Relaxed structures from a DFT study of CH2F2 adsorbed on bare RuAl(110)

They can include metastable forms and reference structures, such as a clean host or a free molecule. Learned potentials proposed many of the starting structures, and made any amorphous part.

A slab (Al32CF2H2Ru32), relaxed in r2SCAN+rVV10 with the first 32 atoms held:
69
Lattice="11.9071 0 0 -5.9535 8.4196 0 0 0 23" pbc="T T F"
Al 1.488 0 5
Al 4.465 0 5
Al 7.442 0 5
Al 10.419 0 5
Ru 0 2.105 5
Ru 2.977 2.105 5
Ru 5.954 2.105 5
Ru 8.93 2.105 5
Al -1.488 4.21 5
Al 1.488 4.21 5
Al 4.465 4.21 5
Al 7.442 4.21 5
Ru -2.977 6.315 5
Ru 0 6.315 5
Ru 2.977 6.315 5
Ru 5.954 6.315 5
Ru 0 0 7.105
Ru 2.977 0 7.105
Ru 5.954 0 7.105
Ru 8.93 0 7.105
Al -1.488 2.105 7.105
Al 1.488 2.105 7.105
Al 4.465 2.105 7.105
Al 7.442 2.105 7.105
Ru -2.977 4.21 7.105
Ru 0 4.21 7.105
Ru 2.977 4.21 7.105
Ru 5.954 4.21 7.105
Al -4.465 6.315 7.105
Al -1.488 6.315 7.105
Al 1.488 6.315 7.105
Al 4.465 6.315 7.105
Al 1.485 0.003 9.188
Al 4.469 0.002 9.188
Al 10.422 0 9.188
Ru -0.002 2.11 9.191
Ru 2.977 2.107 9.193
Ru 5.956 2.109 9.191
Ru 8.93 2.104 9.192
Al -1.494 4.211 9.188
Al 1.5 4.21 9.206
Al 4.453 4.211 9.203
Al 7.448 4.21 9.188
Ru -2.977 6.318 9.192
Ru -0.002 6.311 9.192
Ru 2.975 6.313 9.191
Ru 5.957 6.312 9.188
Al 1.486 8.419 9.189
Ru 0.001 0.001 11.291
Ru 2.975 0.001 11.281
Ru 5.954 0.001 11.289
Al 1.486 2.107 11.277
Al 4.469 2.103 11.273
Al 7.445 2.102 11.29
Al 10.416 2.101 11.288
Ru -2.977 4.21 11.296
Ru -0.015 4.211 11.277
Ru 2.98 4.214 11.348
Ru 5.967 4.209 11.276
Al -4.464 6.317 11.287
Al -1.491 6.32 11.289
Al 1.485 6.316 11.28
Al 4.471 6.318 11.263
Ru 2.978 8.418 11.282
F 2.983 4.134 13.866
H 4.979 4.087 14.094
H 4.122 5.641 14.55
C 4.106 4.55 14.565
F 3.97 4.108 15.831

A slab (Al32CF2H2Ru32), relaxed in r2SCAN+rVV10 with the first 32 atoms held:
69
Lattice="11.9071 0 0 -5.9535 8.4196 0 0 0 23" pbc="T T F"
Al 1.488 0 5
Al 4.465 0 5
Al 7.442 0 5
Al 10.419 0 5
Ru 0 2.105 5
Ru 2.977 2.105 5
Ru 5.954 2.105 5
Ru 8.93 2.105 5
Al -1.488 4.21 5
Al 1.488 4.21 5
Al 4.465 4.21 5
Al 7.442 4.21 5
Ru -2.977 6.315 5
Ru 0 6.315 5
Ru 2.977 6.315 5
Ru 5.954 6.315 5
Ru 0 0 7.105
Ru 2.977 0 7.105
Ru 5.954 0 7.105
Ru 8.93 0 7.105
Al -1.488 2.105 7.105
Al 1.488 2.105 7.105
Al 4.465 2.105 7.105
Al 7.442 2.105 7.105
Ru -2.977 4.21 7.105
Ru 0 4.21 7.105
Ru 2.977 4.21 7.105
Ru 5.954 4.21 7.105
Al -4.465 6.315 7.105
Al -1.488 6.315 7.105
Al 1.488 6.315 7.105
Al 4.465 6.315 7.105
Al 1.49 0.001 9.189
Al 4.464 0.001 9.189
Al 7.443 0.001 9.193
Al 10.418 0.001 9.192
Ru 0.001 2.105 9.192
Ru 2.977 2.106 9.193
Ru 5.953 2.104 9.192
Ru 8.931 2.107 9.193
Al -1.487 4.21 9.189
Al 1.487 4.211 9.19
Al 4.467 4.21 9.189
Al 7.441 4.21 9.189
Ru -2.977 6.315 9.192
Ru -0.001 6.316 9.192
Ru 2.977 6.315 9.193
Ru 5.954 6.316 9.192
Ru 0.008 0.001 11.285
Ru 2.976 0.002 11.288
Ru 5.947 0 11.286
Al -1.487 2.103 11.286
Al 1.489 2.108 11.289
Al 4.465 2.107 11.289
Al 7.441 2.104 11.283
Ru -2.977 4.209 11.285
Ru -0.001 4.21 11.289
Ru 2.978 4.21 11.285
Ru 5.954 4.21 11.289
Al -4.464 6.314 11.287
Al -1.49 6.314 11.287
Al 1.486 6.314 11.284
Al 4.468 6.315 11.285
Ru 2.977 8.415 11.301
H 8.922 0.1 13.491
C 8.859 0.478 14.538
F 7.675 1.116 14.697
F 9.858 1.371 14.736
H 2.986 8.091 15.27

A slab (Al32CF2H2Ru32), relaxed in rev-vdW-DF2 with the first 32 atoms held:
69
Lattice="11.9714 0 0 -5.9857 8.465 0 0 0 23.1242" pbc="T T F"
Al 1.496 0 5.027
Al 4.489 0 5.027
Al 7.482 0 5.027
Al 10.475 0 5.027
Ru 0 2.116 5.027
Ru 2.993 2.116 5.027
Ru 5.986 2.116 5.027
Ru 8.978 2.116 5.027
Al -1.496 4.233 5.027
Al 1.496 4.233 5.027
Al 4.489 4.233 5.027
Al 7.482 4.233 5.027
Ru -2.993 6.349 5.027
Ru 0 6.349 5.027
Ru 2.993 6.349 5.027
Ru 5.986 6.349 5.027
Ru 0 0 7.143
Ru 2.993 0 7.143
Ru 5.986 0 7.143
Ru 8.978 0 7.143
Al -1.496 2.116 7.143
Al 1.496 2.116 7.143
Al 4.489 2.116 7.143
Al 7.482 2.116 7.143
Ru -2.993 4.233 7.143
Ru 0 4.233 7.143
Ru 2.993 4.233 7.143
Ru 5.986 4.233 7.143
Al -4.489 6.349 7.143
Al -1.496 6.349 7.143
Al 1.496 6.349 7.143
Al 4.489 6.349 7.143
Al 1.496 0 9.232
Al 4.489 0 9.231
Al 7.482 0 9.232
Al 10.475 0.001 9.23
Ru 0 2.118 9.242
Ru 2.993 2.118 9.242
Ru 5.985 2.117 9.24
Ru 8.979 2.118 9.241
Al -1.5 4.232 9.239
Al 1.497 4.233 9.231
Al 4.493 4.232 9.239
Al 7.482 4.232 9.239
Ru -2.99 6.347 9.237
Ru 0.001 6.348 9.241
Ru 2.993 6.347 9.241
Ru 5.983 6.347 9.237
Ru 2.998 0.002 11.33
Ru 11.966 0.002 11.329
Ru 0.008 4.232 11.329
Ru 2.986 4.232 11.329
Ru 5.99 4.235 11.344
Ru 8.974 4.236 11.345
Al -4.49 6.363 11.339
Ru -0.004 8.464 11.329
Ru 2.997 8.464 11.329
Al -1.498 2.12 11.369
Al 1.496 2.11 11.372
Al 4.491 2.119 11.368
Al 7.482 2.107 11.357
Al -1.496 6.346 11.367
Al 4.489 6.346 11.368
Al 1.497 6.354 11.37
F 6.379 4.177 14.392
F 8.608 4.172 14.373
H 7.498 5.854 14.455
C 7.499 4.828 14.854
H 7.508 4.768 15.951

A slab (Al32CF2H2Ru32), relaxed in vdW-DF2 with the first 32 atoms held:
69
Lattice="12.2309 0 0 -6.1155 8.6486 0 0 0 23.6256" pbc="T T F"
Al 1.528 0 5.136
Al 4.586 0 5.136
Al 7.644 0 5.136
Al 10.702 0 5.136
Ru 0 2.162 5.136
Ru 3.058 2.162 5.136
Ru 6.116 2.162 5.136
Ru 9.173 2.162 5.136
Al -1.529 4.324 5.136
Al 1.529 4.324 5.136
Al 4.586 4.324 5.136
Al 7.644 4.324 5.136
Ru -3.058 6.487 5.136
Ru 0 6.487 5.136
Ru 3.058 6.487 5.136
Ru 6.116 6.487 5.136
Ru 0 0 7.298
Ru 3.058 0 7.298
Ru 6.116 0 7.298
Ru 9.173 0 7.298
Al -1.528 2.162 7.298
Al 1.529 2.162 7.298
Al 4.586 2.162 7.298
Al 7.644 2.162 7.298
Ru -3.058 4.324 7.298
Ru 0 4.324 7.298
Ru 3.058 4.324 7.298
Ru 6.116 4.324 7.298
Al -4.586 6.487 7.298
Al -1.528 6.487 7.298
Al 1.529 6.487 7.298
Al 4.586 6.487 7.298
Al 1.529 0 9.431
Al 4.587 0 9.431
Al 7.644 0 9.431
Al 10.702 0 9.43
Ru 0 2.163 9.439
Ru 3.058 2.163 9.439
Ru 6.115 2.163 9.438
Ru 9.174 2.164 9.438
Al -1.531 4.324 9.436
Al 1.529 4.324 9.431
Al 4.589 4.324 9.436
Al 7.644 4.324 9.437
Ru -3.056 6.485 9.435
Ru 0 6.485 9.438
Ru 3.058 6.485 9.438
Ru 6.113 6.485 9.435
Ru 3.061 0.001 11.581
Ru 12.228 0.002 11.581
Al -1.53 2.164 11.612
Al 1.529 2.157 11.614
Al 4.588 2.163 11.611
Al 7.644 2.155 11.601
Ru -3.06 4.328 11.589
Ru 0.005 4.323 11.58
Ru 3.053 4.323 11.58
Ru 6.117 4.327 11.589
Al -4.587 6.498 11.586
Al -1.528 6.486 11.609
Al 1.529 6.489 11.612
Al 4.586 6.486 11.61
Ru -0.002 8.647 11.58
Ru 3.06 8.648 11.579
F 6.527 4.19 14.83
F 8.786 4.192 14.815
H 7.656 5.868 14.897
C 7.659 4.856 15.3
H 7.666 4.794 16.386
